Relaxed structures from a DFT study of Te on Ru's site at the coherent twin boundary on (111) in Ru (Fm-3m)

They can include metastable forms and reference structures, such as a clean host or a free molecule. Learned potentials proposed many of the starting structures, and made any amorphous part.

A guest at one site (Ru191Te), relaxed in r2SCAN:
192
Lattice="8.0305 -4.6364 0 0 9.2729 0 0 0 34.8831" pbc="T T T"
Ru 4.015 -2.316 0.029
Ru 6.694 -2.319 0.029
Ru 0.001 0 0.031
Ru 2.677 -0.001 0.028
Ru 5.353 0 0.031
Ru 1.338 2.318 0.028
Ru 4.016 2.318 0.028
Ru 6.69 2.318 0.029
Ru 0.001 4.635 0.029
Ru 2.677 4.636 0.031
Ru 5.352 4.635 0.029
Ru 1.339 6.957 0.029
Ru 5.354 -3.091 2.227
Ru 8.026 -3.09 2.211
Ru 4.016 -0.777 2.211
Ru 6.683 -0.768 2.21
Ru 2.677 1.545 2.219
Ru 5.358 1.547 2.211
Ru 1.335 3.867 2.211
Ru 4.018 3.867 2.211
Ru 6.701 3.869 2.21
Ru 0 6.182 2.227
Ru 2.677 6.172 2.21
Ru 1.337 8.496 2.211
Ru 5.358 -1.553 4.377
Ru 2.677 -1.542 4.409
Ru 1.346 0.777 4.385
Ru 4.008 0.777 4.385
Ru 6.7 0.773 4.377
Ru 0.003 3.089 4.409
Ru 2.677 3.082 4.385
Ru 5.35 3.089 4.409
Ru 8.026 3.084 4.377
Ru 1.334 5.416 4.377
Ru 4.019 5.416 4.377
Ru 6.684 5.409 4.377
Ru 2.677 -0.072 6.525
Ru 1.276 2.354 6.525
Ru 4.077 2.354 6.525
Ru 6.69 -2.309 6.611
Ru 0.002 0.001 6.613
Ru 5.352 0.001 6.613
Ru 8.021 -0.003 6.611
Ru 6.694 2.328 6.611
Ru 2.677 4.634 6.613
Ru 5.363 4.634 6.611
Ru 1.345 6.948 6.611
Ru 4.008 6.948 6.611
Ru 5.354 -3.091 8.762
Ru 7.985 -3.106 8.762
Ru 4.051 -0.805 8.762
Ru 6.696 -0.775 8.762
Te 2.677 1.545 8.762
Ru 5.399 1.531 8.762
Ru 1.328 3.91 8.762
Ru 4.025 3.91 8.762
Ru 6.689 3.862 8.762
Ru 0 6.182 8.762
Ru 2.677 6.186 8.762
Ru 1.303 8.468 8.762
Ru 6.69 -2.309 10.912
Ru 0.002 0.001 10.91
Ru 5.352 0.001 10.91
Ru 8.021 -0.003 10.912
Ru 6.694 2.328 10.912
Ru 2.677 4.634 10.91
Ru 5.363 4.634 10.912
Ru 1.345 6.948 10.912
Ru 4.008 6.948 10.912
Ru 2.677 -0.072 10.999
Ru 1.276 2.354 10.999
Ru 4.077 2.354 10.999
Ru 5.358 -1.553 13.146
Ru 2.677 -1.542 13.115
Ru 1.346 0.777 13.138
Ru 4.008 0.777 13.138
Ru 6.7 0.773 13.146
Ru 0.003 3.089 13.115
Ru 2.677 3.082 13.138
Ru 5.35 3.089 13.115
Ru 8.026 3.084 13.146
Ru 1.334 5.416 13.146
Ru 4.019 5.416 13.146
Ru 6.684 5.409 13.146
Ru 5.354 -3.091 15.296
Ru 8.026 -3.09 15.312
Ru 4.016 -0.777 15.312
Ru 6.683 -0.768 15.313
Ru 2.677 1.545 15.304
Ru 5.358 1.547 15.312
Ru 1.335 3.867 15.312
Ru 4.018 3.867 15.312
Ru 6.701 3.869 15.313
Ru 0 6.182 15.296
Ru 2.677 6.172 15.313
Ru 1.337 8.496 15.312
Ru 4.015 -2.316 17.495
Ru 6.694 -2.319 17.495
Ru 0.001 0 17.492
Ru 2.677 -0.001 17.496
Ru 5.353 0 17.492
Ru 1.338 2.318 17.496
Ru 4.016 2.318 17.496
Ru 6.69 2.318 17.495
Ru 0.001 4.635 17.495
Ru 2.677 4.636 17.492
Ru 5.352 4.635 17.495
Ru 1.339 6.957 17.495
Ru 6.692 -3.863 19.684
Ru 2.677 -1.546 19.68
Ru 5.354 -1.546 19.684
Ru 1.338 0.773 19.68
Ru 4.016 0.773 19.68
Ru 6.692 0.773 19.684
Ru 0 3.091 19.68
Ru 2.677 3.091 19.68
Ru 5.354 3.091 19.68
Ru 1.338 5.409 19.684
Ru 4.016 5.409 19.684
Ru 0 7.727 19.684
Ru 5.354 -3.091 21.845
Ru 1.339 -0.772 21.846
Ru 4.015 -0.772 21.846
Ru 6.692 -0.773 21.845
Ru 0 1.546 21.846
Ru 5.353 1.546 21.846
Ru 1.338 3.863 21.846
Ru 4.015 3.863 21.846
Ru 6.692 3.864 21.845
Ru 0 6.182 21.845
Ru 2.677 6.181 21.845
Ru 2.677 1.545 21.853
Ru 4.016 -2.318 24.069
Ru 6.692 -2.318 24.069
Ru 0 0 24.068
Ru 2.677 0 24.067
Ru 5.354 0 24.068
Ru 1.339 2.318 24.067
Ru 4.015 2.318 24.067
Ru 6.693 2.318 24.069
Ru 0 4.637 24.069
Ru 2.677 4.637 24.068
Ru 5.354 4.637 24.069
Ru 1.338 6.954 24.069
Ru 6.693 -3.864 26.203
Ru 2.677 -1.546 26.203
Ru 5.353 -1.545 26.203
Ru 1.338 0.773 26.203
Ru 4.015 0.773 26.203
Ru 6.691 0.773 26.203
Ru 0 3.091 26.203
Ru 2.677 3.091 26.203
Ru 5.354 3.091 26.203
Ru 1.339 5.409 26.203
Ru 4.015 5.409 26.203
Ru 0 7.728 26.203
Ru 4.016 -2.318 28.338
Ru 6.692 -2.318 28.338
Ru 0 0 28.338
Ru 2.677 0 28.339
Ru 5.354 0 28.338
Ru 1.339 2.318 28.339
Ru 4.015 2.318 28.339
Ru 6.693 2.318 28.338
Ru 0 4.637 28.338
Ru 2.677 4.637 28.338
Ru 5.354 4.637 28.338
Ru 1.338 6.954 28.338
Ru 5.354 -3.091 30.562
Ru 1.339 -0.772 30.56
Ru 4.015 -0.772 30.56
Ru 6.692 -0.773 30.561
Ru 0 1.546 30.56
Ru 2.677 1.545 30.554
Ru 5.353 1.546 30.56
Ru 1.338 3.863 30.56
Ru 4.015 3.863 30.56
Ru 6.692 3.864 30.561
Ru 0 6.182 30.562
Ru 2.677 6.181 30.561
Ru 6.692 -3.863 32.723
Ru 2.677 -1.546 32.726
Ru 5.354 -1.546 32.723
Ru 1.338 0.773 32.726
Ru 4.016 0.773 32.726
Ru 6.692 0.773 32.723
Ru 0 3.091 32.726
Ru 2.677 3.091 32.726
Ru 5.354 3.091 32.726
Ru 1.338 5.409 32.723
Ru 4.016 5.409 32.723
Ru 0 7.727 32.723

A guest at one site (Ru191Te), relaxed in r2SCAN:
192
Lattice="8.0305 -4.6364 0 0 9.2729 0 0 0 34.8831" pbc="T T T"
Ru 4.01 -2.315 0.022
Ru 6.69 -2.315 0.023
Ru 0 0 0.027
Ru 2.681 0 0.023
Ru 5.354 0 0.04
Ru 1.34 2.322 0.023
Ru 4.021 2.321 0.022
Ru 6.69 2.315 0.023
Ru 0 4.63 0.022
Ru 2.677 4.636 0.04
Ru 5.35 4.636 0.023
Ru 1.341 6.951 0.023
Ru 5.349 -3.088 2.232
Ru 1.336 -0.771 2.209
Ru 4.019 -0.767 2.213
Ru 6.686 -0.772 2.213
Ru 0 1.543 2.209
Ru 2.682 1.548 2.232
Ru 5.357 1.54 2.213
Ru 1.345 3.864 2.213
Ru 4.012 3.869 2.213
Ru 6.694 3.865 2.209
Ru 0 6.176 2.232
Ru 2.674 6.176 2.213
Ru 6.644 -3.836 4.32
Ru 1.386 0.8 4.32
Ru 0 7.672 4.32
Ru 5.35 -1.554 4.391
Ru 2.666 -1.539 4.404
Ru 4.009 0.781 4.391
Ru 6.702 0.774 4.391
Ru 0 3.079 4.404
Ru 2.681 3.082 4.391
Ru 5.364 3.097 4.404
Ru 1.329 5.41 4.391
Ru 4.021 5.417 4.391
Ru 4.014 -2.318 6.637
Ru 6.65 -2.235 6.611
Te 0 0 6.556
Ru 2.77 -0.005 6.611
Ru 5.354 0 6.635
Ru 6.642 2.24 6.611
Ru 4.016 2.319 6.637
Ru 1.381 2.401 6.611
Ru 0 4.635 6.637
Ru 2.677 4.636 6.635
Ru 5.261 4.632 6.611
Ru 1.389 6.877 6.611
Ru 5.36 -3.094 8.765
Ru 1.353 -0.781 8.817
Ru 4.016 -0.774 8.778
Ru 6.693 -0.772 8.778
Ru 2.671 1.542 8.765
Ru 5.352 1.545 8.778
Ru 0 1.562 8.817
Ru 1.338 3.865 8.778
Ru 4.015 3.863 8.778
Ru 6.678 3.855 8.817
Ru 0 6.189 8.765
Ru 2.678 6.182 8.778
Ru 4.021 -2.321 10.905
Ru 6.701 -2.302 10.927
Ru 0 0 10.913
Ru 2.686 -0.016 10.927
Ru 5.354 0 10.914
Ru 1.329 2.334 10.927
Ru 4.01 2.315 10.905
Ru 6.674 2.318 10.927
Ru 0 4.643 10.905
Ru 2.677 4.636 10.914
Ru 5.344 4.62 10.927
Ru 1.357 6.955 10.927
Ru 6.687 -3.861 13.144
Ru 2.674 -1.544 13.132
Ru 5.353 -1.549 13.139
Ru 1.343 0.775 13.144
Ru 4.012 0.775 13.139
Ru 6.696 0.774 13.139
Ru 0 3.088 13.132
Ru 2.677 3.087 13.139
Ru 5.356 3.092 13.132
Ru 1.335 5.41 13.139
Ru 4.018 5.412 13.139
Ru 0 7.722 13.144
Ru 5.353 -3.09 15.302
Ru 1.338 -0.772 15.302
Ru 4.015 -0.771 15.307
Ru 6.691 -0.774 15.307
Ru 0 1.545 15.302
Ru 2.678 1.546 15.302
Ru 5.355 1.545 15.307
Ru 1.34 3.862 15.307
Ru 4.016 3.865 15.307
Ru 6.693 3.864 15.302
Ru 0 6.181 15.302
Ru 2.675 6.182 15.307
Ru 4.015 -2.318 17.491
Ru 6.691 -2.317 17.491
Ru 0 0 17.489
Ru 2.678 0 17.491
Ru 5.354 0 17.491
Ru 1.339 2.319 17.491
Ru 4.015 2.318 17.491
Ru 6.692 2.317 17.491
Ru 0 4.637 17.491
Ru 2.677 4.636 17.491
Ru 5.353 4.637 17.491
Ru 1.339 6.954 17.491
Ru 6.693 -3.864 19.68
Ru 2.676 -1.545 19.68
Ru 5.354 -1.546 19.68
Ru 1.337 0.772 19.68
Ru 4.015 0.772 19.68
Ru 6.692 0.773 19.68
Ru 0 3.09 19.68
Ru 2.676 3.09 19.68
Ru 5.354 3.091 19.68
Ru 1.338 5.41 19.68
Ru 4.016 5.409 19.68
Ru 0 7.729 19.68
Ru 5.354 -3.091 21.843
Ru 1.339 -0.773 21.843
Ru 4.015 -0.773 21.843
Ru 6.692 -0.773 21.843
Ru 0 1.547 21.843
Ru 2.676 1.545 21.843
Ru 5.354 1.545 21.843
Ru 1.338 3.864 21.843
Ru 4.015 3.864 21.843
Ru 6.691 3.863 21.843
Ru 0 6.183 21.843
Ru 2.677 6.182 21.843
Ru 4.016 -2.318 24.066
Ru 6.692 -2.319 24.065
Ru 0 0 24.066
Ru 2.677 0 24.065
Ru 5.354 0 24.065
Ru 1.339 2.318 24.065
Ru 4.015 2.318 24.066
Ru 6.693 2.318 24.065
Ru 0 4.637 24.066
Ru 2.677 4.636 24.065
Ru 5.354 4.637 24.065
Ru 1.338 6.955 24.065
Ru 6.692 -3.864 26.2
Ru 2.677 -1.545 26.201
Ru 5.354 -1.545 26.201
Ru 1.339 0.773 26.2
Ru 4.016 0.773 26.201
Ru 6.692 0.772 26.201
Ru 0 3.091 26.201
Ru 2.677 3.091 26.201
Ru 5.354 3.091 26.201
Ru 1.339 5.409 26.201
Ru 4.015 5.409 26.201
Ru 0 7.727 26.2
Ru 4.016 -2.319 28.336
Ru 6.692 -2.319 28.335
Ru 0 0 28.332
Ru 2.676 0 28.335
Ru 5.354 0 28.336
Ru 1.339 2.318 28.335
Ru 4.015 2.318 28.336
Ru 6.693 2.318 28.335
Ru 0 4.637 28.336
Ru 2.677 4.636 28.336
Ru 5.354 4.637 28.335
Ru 1.338 6.955 28.335
Ru 5.352 -3.09 30.561
Ru 1.338 -0.773 30.558
Ru 4.015 -0.772 30.558
Ru 6.691 -0.773 30.558
Ru 0 1.545 30.558
Ru 2.679 1.547 30.561
Ru 5.354 1.545 30.558
Ru 1.339 3.863 30.558
Ru 4.015 3.864 30.558
Ru 6.692 3.864 30.558
Ru 0 6.18 30.561
Ru 2.676 6.182 30.558
Ru 6.692 -3.863 32.722
Ru 2.675 -1.544 32.722
Ru 5.354 -1.547 32.721
Ru 1.339 0.773 32.722
Ru 4.014 0.774 32.721
Ru 6.693 0.773 32.721
Ru 0 3.089 32.722
Ru 2.677 3.09 32.721
Ru 5.356 3.092 32.722
Ru 1.337 5.41 32.721
Ru 4.016 5.41 32.721
Ru 0 7.727 32.722

A guest at one site (Ru191Te), relaxed in r2SCAN:
192
Lattice="8.0305 -4.6364 0 0 9.2729 0 0 0 34.8831" pbc="T T T"
Ru 6.691 -2.317 0.042
Ru 0.004 0.002 0.022
Ru 2.673 0.002 0.022
Ru 5.362 0.004 0.021
Ru 8.023 0.005 0.021
Ru 1.338 2.313 0.022
Ru 4.017 2.319 0.042
Ru 6.691 2.309 0.021
Ru 2.684 4.641 0.021
Ru 5.346 4.64 0.021
Ru 4.016 6.946 0.021
Ru 1.338 6.953 0.042
Ru 7.98 -3.062 2.14
Ru 2.727 1.574 2.14
Ru 1.338 8.442 2.14
Ru 5.358 -3.08 2.221
Ru 4 -0.764 2.241
Ru 6.685 -0.782 2.221
Ru 5.349 1.557 2.221
Ru 1.338 3.846 2.241
Ru 4.023 3.854 2.221
Ru 6.707 3.872 2.241
Ru 0.012 6.18 2.221
Ru 2.665 6.18 2.221
Ru 5.353 -1.545 4.397
Ru 7.988 -1.472 4.404
Te 1.338 0.773 4.398
Ru 4.1 0.773 4.404
Ru 6.692 0.773 4.387
Ru 7.989 3.017 4.404
Ru 5.354 3.091 4.397
Ru 2.72 3.164 4.404
Ru 1.338 5.409 4.397
Ru 4.015 5.409 4.387
Ru 6.607 5.41 4.404
Ru 2.719 7.654 4.404
Ru 4.019 -2.298 6.635
Ru 6.703 -2.324 6.625
Ru 5.338 -0.013 6.635
Ru 4.004 2.312 6.625
Ru 6.688 2.338 6.635
Ru 0.019 4.63 6.635
Ru 2.658 4.63 6.635
Ru 5.369 4.623 6.635
Ru 1.338 6.967 6.625
Ru 2.728 -0.029 6.701
Ru 1.338 2.377 6.701
Ru 7.98 4.607 6.701
Ru 5.354 -3.092 8.776
Ru 8.026 -3.088 8.784
Ru 4.021 -0.776 8.77
Ru 6.693 -0.772 8.776
Ru 2.682 1.548 8.784
Ru 5.354 1.545 8.776
Ru 1.338 3.871 8.77
Ru 4.014 3.864 8.776
Ru 6.686 3.86 8.77
Ru -0.001 6.183 8.776
Ru 2.678 6.183 8.776
Ru 1.338 8.494 8.784
Ru 6.693 -2.318 10.905
Ru 0.005 0.003 10.926
Ru 2.672 0.003 10.926
Ru 5.356 0.005 10.914
Ru 8.026 0 10.914
Ru 1.338 2.313 10.926
Ru 4.015 2.318 10.905
Ru 6.695 2.314 10.914
Ru 2.682 4.636 10.914
Ru 5.352 4.641 10.914
Ru 1.338 6.955 10.905
Ru 4.012 6.951 10.914
Ru 2.679 -1.545 13.137
Ru 5.351 -1.544 13.137
Ru 1.338 0.773 13.132
Ru 4.016 0.77 13.137
Ru 6.692 0.773 13.135
Ru 0.001 3.093 13.137
Ru 2.675 3.093 13.137
Ru 5.356 3.092 13.137
Ru 8.028 3.091 13.137
Ru 1.338 5.406 13.137
Ru 4.015 5.409 13.135
Ru 6.691 5.407 13.137
Ru 5.354 -3.09 15.301
Ru 8.029 -3.09 15.302
Ru 4.015 -0.772 15.297
Ru 6.692 -0.773 15.301
Ru 2.679 1.547 15.302
Ru 5.353 1.546 15.301
Ru 1.338 3.863 15.297
Ru 4.016 3.863 15.301
Ru 6.693 3.864 15.297
Ru 0.001 6.182 15.301
Ru 2.676 6.182 15.301
Ru 1.338 8.498 15.302
Ru 4.015 -2.319 17.488
Ru 6.692 -2.318 17.488
Ru 0.001 0 17.488
Ru 2.676 0 17.488
Ru 5.354 0 17.488
Ru 1.338 2.317 17.488
Ru 4.015 2.318 17.488
Ru 6.692 2.318 17.488
Ru -0.001 4.637 17.488
Ru 2.677 4.637 17.488
Ru 5.353 4.637 17.488
Ru 1.338 6.955 17.488
Ru 6.692 -3.864 19.676
Ru 2.677 -1.546 19.676
Ru 5.353 -1.545 19.676
Ru 1.338 0.773 19.677
Ru 4.016 0.772 19.676
Ru 6.692 0.773 19.676
Ru 0 3.092 19.676
Ru 2.677 3.092 19.676
Ru 5.354 3.091 19.676
Ru 1.338 5.409 19.676
Ru 4.015 5.409 19.676
Ru -0.001 7.727 19.676
Ru 5.354 -3.091 21.84
Ru 1.338 -0.773 21.839
Ru 4.016 -0.773 21.84
Ru 6.692 -0.773 21.84
Ru 0 1.545 21.839
Ru 2.677 1.545 21.839
Ru 5.353 1.546 21.84
Ru 1.338 3.864 21.84
Ru 4.015 3.863 21.84
Ru 6.692 3.864 21.84
Ru 0 6.182 21.84
Ru 2.676 6.182 21.84
Ru 4.015 -2.318 24.063
Ru 6.692 -2.318 24.062
Ru 0 0 24.062
Ru 2.677 0 24.062
Ru 5.353 0 24.063
Ru 1.338 2.319 24.062
Ru 4.016 2.318 24.062
Ru 6.693 2.318 24.063
Ru 0 4.636 24.063
Ru 2.677 4.636 24.063
Ru 5.354 4.637 24.063
Ru 1.338 6.954 24.062
Ru 6.692 -3.864 26.197
Ru 2.677 -1.545 26.197
Ru 5.354 -1.546 26.197
Ru 1.338 0.773 26.195
Ru 4.015 0.773 26.197
Ru 6.692 0.773 26.197
Ru 0 3.091 26.197
Ru 2.677 3.091 26.197
Ru 5.353 3.091 26.197
Ru 1.338 5.41 26.197
Ru 4.015 5.409 26.197
Ru 0 7.728 26.197
Ru 4.015 -2.318 28.331
Ru 6.69 -2.317 28.335
Ru 2.678 -0.001 28.333
Ru 5.354 0 28.331
Ru 1.338 2.32 28.333
Ru 4.017 2.319 28.335
Ru 6.693 2.318 28.331
Ru 0 4.636 28.331
Ru 2.677 4.636 28.331
Ru 5.354 4.637 28.331
Ru 8.029 4.636 28.333
Ru 1.338 6.952 28.335
Ru 5.355 -3.091 30.554
Ru 1.338 -0.772 30.553
Ru 4.013 -0.772 30.556
Ru 6.693 -0.774 30.554
Ru 0 1.545 30.553
Ru 2.677 1.545 30.553
Ru 5.353 1.546 30.554
Ru 1.338 3.861 30.556
Ru 4.015 3.863 30.554
Ru 6.694 3.865 30.556
Ru 0.001 6.183 30.554
Ru 2.676 6.183 30.554
Ru 5.347 -1.541 32.715
Ru 8.029 -1.542 32.713
Ru 1.338 0.773 32.719
Ru 4.019 0.772 32.713
Ru 6.692 0.773 32.733
Ru 2.678 3.094 32.713
Ru 5.361 3.095 32.715
Ru 8.028 3.088 32.713
Ru 1.338 5.401 32.715
Ru 4.015 5.409 32.733
Ru 6.688 5.409 32.713
Ru 2.679 7.725 32.713

A guest at one site (Ru191Te), relaxed in r2SCAN:
192
Lattice="8.0305 -4.6364 0 0 9.2729 0 0 0 34.8831" pbc="T T T"
Ru 6.698 -2.309 0.03
Ru 0.012 0.007 0.043
Ru 5.341 0.007 0.043
Ru 8.026 -0.01 0.03
Ru 6.686 2.327 0.03
Ru 2.677 4.622 0.043
Ru 5.359 4.627 0.03
Ru 1.349 6.955 0.03
Ru 4.004 6.955 0.03
Ru 5.354 -3.091 2.233
Ru 7.946 -3.091 2.23
Ru 4.057 -0.846 2.23
Ru 6.691 -0.772 2.232
Te 2.677 1.545 2.232
Ru 5.439 1.546 2.23
Ru 1.296 3.937 2.23
Ru 4.058 3.937 2.23
Ru 6.693 3.864 2.232
Ru 0 6.182 2.233
Ru 2.677 6.181 2.232
Ru 1.296 8.426 2.23
Ru 2.677 -1.53 4.388
Ru 5.361 -1.536 4.408
Ru 6.687 0.761 4.408
Ru 0.013 3.083 4.388
Ru 5.341 3.083 4.388
Ru 8.023 3.101 4.408
Ru 1.351 5.411 4.408
Ru 4.003 5.411 4.408
Ru 6.697 5.398 4.408
Ru 1.288 0.743 4.492
Ru 4.066 0.743 4.492
Ru 2.677 3.15 4.492
Ru 4.025 -2.323 6.643
Ru 6.683 -2.325 6.643
Ru 0.001 0.001 6.616
Ru 2.677 0.009 6.64
Ru 5.353 0.001 6.616
Ru 1.346 2.314 6.64
Ru 4.008 2.314 6.64
Ru 6.701 2.312 6.643
Ru 0.001 4.648 6.643
Ru 2.677 4.635 6.616
Ru 5.353 4.648 6.643
Ru 1.328 6.95 6.643
Ru 5.354 -3.091 8.766
Ru 8.028 -3.094 8.778
Ru 4.019 -0.773 8.778
Ru 6.696 -0.775 8.778
Ru 2.677 1.545 8.776
Ru 5.356 1.543 8.778
Ru 1.34 3.867 8.778
Ru 4.014 3.867 8.778
Ru 6.688 3.861 8.778
Ru 0 6.182 8.766
Ru 2.677 6.187 8.778
Ru 1.335 8.5 8.778
Ru 4.013 -2.315 10.917
Ru 6.697 -2.318 10.917
Ru 2.677 -0.005 10.909
Ru 5.356 -0.001 10.905
Ru 1.334 2.321 10.909
Ru 4.02 2.321 10.909
Ru 6.688 2.319 10.917
Ru 0.002 4.632 10.917
Ru 2.677 4.639 10.905
Ru 5.352 4.632 10.917
Ru 8.028 4.635 10.905
Ru 1.341 6.958 10.917
Ru 6.69 -3.862 13.134
Ru 2.677 -1.545 13.13
Ru 5.353 -1.548 13.134
Ru 1.34 0.774 13.134
Ru 4.014 0.774 13.134
Ru 6.694 0.774 13.134
Ru 0.001 3.091 13.13
Ru 2.677 3.089 13.134
Ru 5.353 3.091 13.13
Ru 1.336 5.41 13.134
Ru 4.017 5.41 13.134
Ru 0 7.725 13.134
Ru 5.354 -3.091 15.296
Ru 1.338 -0.772 15.298
Ru 4.016 -0.772 15.298
Ru 6.692 -0.773 15.299
Ru 0 1.545 15.298
Ru 2.677 1.545 15.294
Ru 5.354 1.545 15.298
Ru 1.339 3.864 15.298
Ru 4.014 3.864 15.298
Ru 6.692 3.864 15.299
Ru 0 6.182 15.296
Ru 2.677 6.182 15.299
Ru 4.015 -2.318 17.486
Ru 6.692 -2.318 17.486
Ru 0 0 17.484
Ru 2.677 0 17.486
Ru 5.354 0 17.484
Ru 1.338 2.318 17.486
Ru 4.015 2.318 17.486
Ru 6.692 2.318 17.486
Ru 0 4.636 17.486
Ru 2.677 4.637 17.484
Ru 5.353 4.636 17.486
Ru 1.338 6.955 17.486
Ru 6.692 -3.864 19.673
Ru 2.677 -1.546 19.674
Ru 5.354 -1.545 19.673
Ru 1.338 0.773 19.674
Ru 4.016 0.773 19.674
Ru 6.692 0.772 19.673
Ru 0 3.091 19.674
Ru 2.677 3.091 19.674
Ru 5.354 3.091 19.674
Ru 1.339 5.409 19.673
Ru 4.015 5.409 19.673
Ru 0 7.728 19.673
Ru 5.354 -3.091 21.837
Ru 1.338 -0.773 21.838
Ru 4.015 -0.773 21.838
Ru 6.692 -0.773 21.837
Ru 0 1.545 21.838
Ru 2.677 1.545 21.837
Ru 5.354 1.545 21.838
Ru 1.339 3.864 21.838
Ru 4.015 3.864 21.838
Ru 6.692 3.864 21.837
Ru 0 6.182 21.837
Ru 2.677 6.182 21.837
Ru 4.015 -2.319 24.059
Ru 6.692 -2.318 24.059
Ru 0.001 0 24.06
Ru 2.677 0 24.059
Ru 5.353 0 24.06
Ru 1.338 2.318 24.059
Ru 4.015 2.318 24.059
Ru 6.693 2.319 24.059
Ru 0 4.637 24.059
Ru 2.677 4.636 24.06
Ru 5.354 4.637 24.059
Ru 1.338 6.954 24.059
Ru 6.692 -3.863 26.194
Ru 2.677 -1.546 26.196
Ru 5.353 -1.545 26.194
Ru 1.339 0.773 26.195
Ru 4.015 0.773 26.195
Ru 6.692 0.773 26.194
Ru -0.001 3.091 26.196
Ru 2.677 3.091 26.195
Ru 5.354 3.091 26.196
Ru 1.338 5.409 26.194
Ru 4.015 5.409 26.194
Ru 0 7.727 26.194
Ru 4.013 -2.316 28.329
Ru 6.695 -2.317 28.329
Ru 0.001 0.001 28.333
Ru 2.677 -0.003 28.33
Ru 5.352 0.001 28.333
Ru 1.336 2.32 28.33
Ru 4.018 2.32 28.33
Ru 6.689 2.319 28.329
Ru 0 4.633 28.329
Ru 2.677 4.635 28.333
Ru 5.353 4.633 28.329
Ru 1.341 6.957 28.329
Ru 8.027 -3.092 30.547
Ru 4.018 -0.775 30.547
Ru 6.685 -0.769 30.549
Ru 5.357 1.545 30.547
Ru 1.337 3.867 30.547
Ru 4.016 3.867 30.547
Ru 6.699 3.868 30.549
Ru 2.677 6.173 30.549
Ru 1.336 8.498 30.547
Ru 5.354 -3.091 30.565
Ru 2.677 1.545 30.551
Ru 0 6.182 30.565
Ru 6.686 -3.859 32.715
Ru 5.352 -1.553 32.715
Ru 2.677 -1.545 32.737
Ru 1.343 0.775 32.713
Ru 4.011 0.775 32.713
Ru 6.698 0.778 32.715
Ru 0 3.091 32.737
Ru 2.677 3.086 32.713
Ru 5.354 3.091 32.737
Ru 1.331 5.412 32.715
Ru 4.022 5.412 32.715
Ru 0.001 7.72 32.715
Ru 2.677 -0.055 34.84
Ru 1.291 2.346 34.84
Ru 4.063 2.346 34.84
